Relaxed surfaces of GeO2 (Pbcn)

Miller indices refer to the conventional cell with roughly a = 4.3 Å, b = 5.3 Å, c = 4.8 Å. A slab's termination, or an adsorbate's site, needn't be the most stable one. Unless it was free, the lattice is the bulk crystal's, which may come from another functional.

A (021) slab (20 Ge and 40 O atoms), relaxed in r2SCAN:
60
Lattice="4.3103 0 0 0 10.9272 0 0 0 24.8413" pbc="T T F"
O 1.178 1.59 6.849
O 0.977 7.054 6.849
O 0.522 4.338 6.867
O 1.633 9.801 6.867
Ge 2.176 0.379 7.732
Ge 4.29 5.843 7.732
Ge 0.348 2.848 7.791
Ge 1.808 8.312 7.791
O 3.238 1.935 8.435
O 2.999 4.788 8.403
O 3.228 7.398 8.435
O 3.466 10.252 8.403
O 1.29 0.601 9.34
O 0.865 6.065 9.34
O 1.175 3.257 9.378
O 0.98 8.721 9.378
Ge 2.135 4.825 9.945
Ge 0.02 10.289 9.945
Ge 2.226 1.942 10.245
Ge 4.24 7.405 10.245
O 3.185 3.433 10.788
O 3.28 8.896 10.788
O 3.356 0.649 10.911
O 3.11 6.113 10.911
O 1.161 4.815 11.609
O 0.994 10.279 11.609
O 1.022 2.044 11.711
O 1.133 7.507 11.711
Ge 4.306 3.521 12.272
Ge 2.159 8.985 12.272
Ge 0.004 0.645 12.569
Ge 2.151 6.108 12.569
O 3.288 2.122 13.13
O 3.178 7.586 13.13
O 3.316 4.814 13.233
O 3.149 10.278 13.233
O 0.954 3.517 13.93
O 1.201 8.98 13.93
O 1.125 0.733 14.053
O 1.03 6.197 14.053
Ge 2.085 2.224 14.597
Ge 0.071 7.688 14.597
Ge 4.29 4.804 14.896
Ge 2.175 10.268 14.896
O 3.135 0.909 15.464
O 3.021 3.565 15.501
O 3.33 6.372 15.464
O 3.445 9.028 15.501
O 1.073 2.231 16.406
O 0.844 4.841 16.438
O 1.083 7.695 16.406
O 1.311 10.305 16.438
Ge 3.963 1.318 17.051
Ge 2.135 3.786 17.109
Ge 2.503 6.781 17.051
Ge 0.02 9.25 17.109
O 3.132 2.575 17.992
O 2.677 5.292 17.975
O 3.334 8.039 17.992
O 3.788 10.755 17.975

A (011) slab (12 Ge and 24 O atoms), relaxed in r2SCAN:
36
Lattice="4.3103 0 0 0 7.15 0 0 0 24.1528" pbc="T T F"
O 0.54 5.69 6.784
O 3.234 2.841 7.324
O 1.274 1.151 7.587
Ge 4.155 4.259 7.625
Ge 0.232 6.969 8.038
O 3.132 5.48 8.427
O 1.19 3.778 8.717
Ge 2.219 2.14 8.776
O 3.371 0.729 9.168
O 0.995 6.386 9.599
Ge 2.173 4.955 9.866
O 3.188 3.367 10.037
O 1.035 1.768 10.421
Ge 0.018 0.201 10.865
O 3.175 5.901 11.122
Ge 0.045 2.972 11.437
O 1.185 4.455 11.357
O 3.317 1.396 11.846
O 1.162 6.954 12.307
Ge 2.2 5.377 12.716
O 3.341 3.895 12.796
O 1.02 2.448 13.031
Ge 2.173 0.999 13.287
O 3.19 6.582 13.732
O 1.033 4.982 14.116
Ge 0.017 3.395 14.287
O 3.151 1.964 14.554
O 1.215 0.471 14.985
O 3.345 4.572 15.436
Ge 0.064 6.21 15.377
O 0.977 2.87 15.725
Ge 2.387 1.381 16.115
Ge 1.999 4.091 16.528
O 3.43 0.049 16.565
O 1.079 5.509 16.829
O 2.695 2.66 17.368

A (001) slab (12 Ge and 24 O atoms), relaxed in r2SCAN:
36
Lattice="4.3103 0 0 0 5.3256 0 0 0 27.455" pbc="T T F"
O 2.898 0.858 6.78
O 3.567 3.52 6.78
Ge 2.649 2.303 7.706
Ge 3.817 4.966 7.706
O 0.798 0.59 8.443
O 1.357 3.253 8.443
O 3.32 2.163 9.387
O 3.145 4.826 9.387
Ge 0.044 0.814 10.137
Ge 2.111 3.477 10.137
O 1.207 2.009 10.935
O 0.948 4.672 10.935
O 3.33 0.613 11.728
O 3.135 3.276 11.728
Ge 2.18 1.82 12.54
Ge 4.285 4.483 12.54
O 1.009 0.597 13.338
O 1.146 3.26 13.338
O 3.165 2.066 14.117
O 3.301 4.729 14.117
Ge 0.025 0.843 14.916
Ge 2.13 3.505 14.916
O 1.175 2.05 15.728
O 0.98 4.713 15.728
O 3.362 0.654 16.52
O 3.103 3.316 16.52
Ge 2.2 1.849 17.318
Ge 4.266 4.511 17.318
O 1.165 0.499 18.068
O 0.99 3.162 18.068
O 2.953 2.073 19.012
O 3.513 4.736 19.012
Ge 0.494 0.36 19.749
Ge 1.661 3.023 19.749
O 0.743 1.805 20.675
O 1.412 4.468 20.675

A (110) slab (16 Ge and 32 O atoms), relaxed in r2SCAN:
48
Lattice="4.7708 0 0 0 6.8513 0 0 0 26.2645" pbc="T T F"
O 0.269 2.817 6.968
O 2.117 6.242 6.968
O 4.413 0.325 7.629
O 2.743 3.751 7.629
Ge 3.684 2.037 7.774
Ge 3.472 5.463 7.774
O 2.044 1.578 8.428
O 0.342 5.004 8.428
Ge 1.168 3.318 8.512
Ge 1.217 6.744 8.512
O 4.414 2.521 9.365
O 2.743 5.947 9.365
O 0.389 0.127 10.255
O 1.997 3.552 10.255
Ge 3.558 2.773 10.979
Ge 3.599 6.199 10.979
O 2.766 1.092 11.065
O 4.39 4.518 11.065
O 0.381 2.319 11.873
O 2.005 5.744 11.873
Ge 1.192 0.643 11.954
Ge 1.193 4.069 11.954
O 2.753 3.27 12.622
O 4.403 6.696 12.622
O 2.018 0.869 13.643
O 0.368 4.295 13.643
Ge 3.578 0.071 14.311
Ge 3.579 3.496 14.311
O 4.39 1.821 14.392
O 2.766 5.246 14.392
O 2.005 3.047 15.2
O 0.38 6.473 15.2
Ge 1.213 1.366 15.285
Ge 1.172 4.792 15.285
O 2.774 0.587 16.009
O 4.382 4.013 16.009
O 0.357 1.619 16.899
O 2.028 5.044 16.899
Ge 3.603 0.822 17.753
O 2.727 2.561 17.837
Ge 3.554 4.247 17.753
O 4.429 5.987 17.837
Ge 1.087 2.102 18.491
Ge 1.299 5.528 18.491
O 2.028 0.389 18.635
O 0.358 3.815 18.635
O 4.502 1.323 19.296
O 2.654 4.749 19.296
